Relaxed structures: Al0.875Ga0.125P0.5625Sb0.4375/Ge on Cd0.625Mg0.375S(110)

Each layer is strained to the substrate's lattice, and an alloy is one quasirandom cell.

Bulk Al0.875Ga0.125P0.5625Sb0.4375, strained in its (110) plane (14 Al, 2 Ga, 9 P and 7 Sb atoms), relaxed in r2SCAN+rVV10:
32
Lattice="8.177 0 0 0 11.564 0 0 0 8.1336" pbc="T T T"
Al 0.146 0.133 1.057
P 2.02 4.291 1.076
P 6.16 4.297 1.102
Al 4.078 5.584 1.148
P 2.005 10.173 1.135
Sb 6.154 10.161 1.098
Al 3.926 0.003 1.186
Al 0.011 5.613 1.17
Ga 6.145 2.775 2.927
Al 2.02 8.546 2.906
P 0.041 1.53 3.013
P 4.041 1.552 2.978
Al 2.025 2.896 3.03
P 0.053 7.143 2.984
P 4.034 7.134 2.987
Al 6.153 8.378 3.03
Al 4.089 0.181 4.891
Al 3.905 5.734 4.924
Al 0.168 5.766 4.904
P 2.014 4.282 5.006
Sb 6.147 4.311 5.045
Sb 2.029 10.156 5.028
Sb 6.16 10.164 4.983
Ga 0.016 0.257 5.061
Al 1.923 3.056 7.12
Al 6.127 8.675 7.108
P 0.064 1.531 7.17
Sb 4.06 1.515 7.16
Sb 0.055 7.147 7.152
Sb 4.023 7.144 7.151
Al 6.289 2.915 7.299
Al 2.041 8.851 7.313

A superlattice of the two layers (28 Al, 4 Ga, 64 Ge, 18 P and 14 Sb atoms), relaxed in r2SCAN:
128
Lattice="8.177 0 0 0 11.564 0 0 0 32.1083" pbc="T T T"
P 6.129 4.272 1.03
Al 0 5.629 1.03
P 2.041 10.034 1.049
P 2.04 4.289 1.056
Al 4.082 5.64 1.057
Sb 6.125 10.05 1.07
Al 0.153 11.539 1.143
Al 3.923 11.543 1.082
P 4.035 1.487 2.922
Ga 6.14 2.719 2.853
P 0.055 7.064 2.937
Al 2.03 8.466 2.858
P 0.041 1.463 3.016
Al 2.027 2.845 2.991
P 4.03 7.062 2.987
Al 6.143 8.281 3.008
Al 4.083 0.122 4.836
Al 0.166 5.694 4.856
Al 3.901 5.651 4.896
Sb 6.162 10.115 4.926
P 2.008 4.21 4.973
Sb 6.146 4.241 4.983
Sb 2.018 10.106 4.956
Ga 0.011 0.216 5.054
Sb 4.058 1.445 7.11
P 0.06 1.469 7.149
Al 1.921 2.983 7.077
Sb 0.049 7.088 7.095
Sb 4.022 7.083 7.103
Al 6.121 8.618 7.054
Al 6.285 2.846 7.236
Al 2.038 8.787 7.235
Al 0.142 0.058 9.141
P 2.018 4.233 9.146
P 6.156 4.236 9.16
Al 4.077 5.521 9.225
Al 0.006 5.55 9.244
P 2.002 10.1 9.191
Sb 6.151 10.087 9.195
Al 3.923 11.494 9.265
Ga 6.143 2.703 10.971
Al 2.019 8.469 10.954
P 0.04 1.463 11.078
P 4.037 1.482 11.056
Al 2.023 2.831 11.084
P 0.051 7.07 11.068
P 4.031 7.061 11.067
Al 6.148 8.299 11.128
Al 4.091 0.092 12.959
Al 0.156 5.69 12.989
Al 3.915 5.659 13
Ga 0.006 0.162 13.1
P 2.015 4.215 13.053
Sb 6.143 4.235 13.08
Sb 2.028 10.077 13.054
Sb 6.155 10.074 13.091
Al 1.898 2.979 15.147
P 0.038 1.444 15.179
Sb 4.076 1.47 15.216
Sb 4.064 7.147 15.193
Sb 0.024 7.152 15.214
Al 6.307 2.857 15.329
Al 6.131 8.742 15.334
Al 2.047 8.791 15.344
Ge 0.015 0.112 17.243
Ge 2.013 4.337 17.243
Ge 6.172 4.338 17.307
Ge 2.031 10.225 17.314
Ge 6.157 10.216 17.282
Ge 4.089 0.002 17.408
Ge 4.089 5.694 17.382
Ge 0.008 5.755 17.447
Ge 4.097 7.324 19.249
Ge 4.098 1.545 19.313
Ge 0.001 1.556 19.258
Ge 2.05 2.95 19.271
Ge 6.137 2.961 19.326
Ge 0.002 7.339 19.312
Ge 2.039 8.756 19.289
Ge 6.148 8.768 19.276
Ge 0.005 0.047 21.23
Ge 2.053 4.429 21.249
Ge 4.092 0.061 21.278
Ge 6.134 4.434 21.291
Ge 0.006 5.852 21.275
Ge 4.093 5.867 21.252
Ge 2.054 10.193 21.286
Ge 6.131 10.195 21.272
Ge 0.006 1.531 23.22
Ge 2.049 2.963 23.239
Ge 4.09 7.31 23.249
Ge 6.138 8.729 23.245
Ge 4.09 1.533 23.252
Ge 6.135 2.959 23.264
Ge 0.006 7.307 23.257
Ge 2.047 8.735 23.271
Ge 0.002 0.066 25.216
Ge 4.091 0.064 25.229
Ge 2.045 4.411 25.24
Ge 0.004 5.842 25.235
Ge 4.09 5.841 25.229
Ge 2.046 10.204 25.249
Ge 6.136 10.205 25.208
Ge 6.137 4.415 25.255
Ge 4.092 1.517 27.214
Ge 8.175 1.517 27.218
Ge 2.045 2.935 27.225
Ge 6.133 2.948 27.24
Ge 4.093 7.314 27.204
Ge 8.175 7.314 27.205
Ge 2.044 8.739 27.235
Ge 6.135 8.748 27.184
Ge 4.088 0.081 29.211
Ge 8.176 0.081 29.23
Ge 2.042 4.428 29.188
Ge 6.132 4.425 29.219
Ge 0.01 5.849 29.177
Ge 4.076 5.849 29.182
Ge 2.044 10.214 29.22
Ge 6.131 10.205 29.163
Ge 6.13 8.592 31.013
Ge 4.061 1.492 31.234
Ge 2.043 2.946 31.163
Ge 6.129 2.907 31.182
Ge 0.007 7.213 31.211
Ge 4.076 7.212 31.221
Ge 2.041 8.685 31.163
Ge 0.023 1.492 31.271
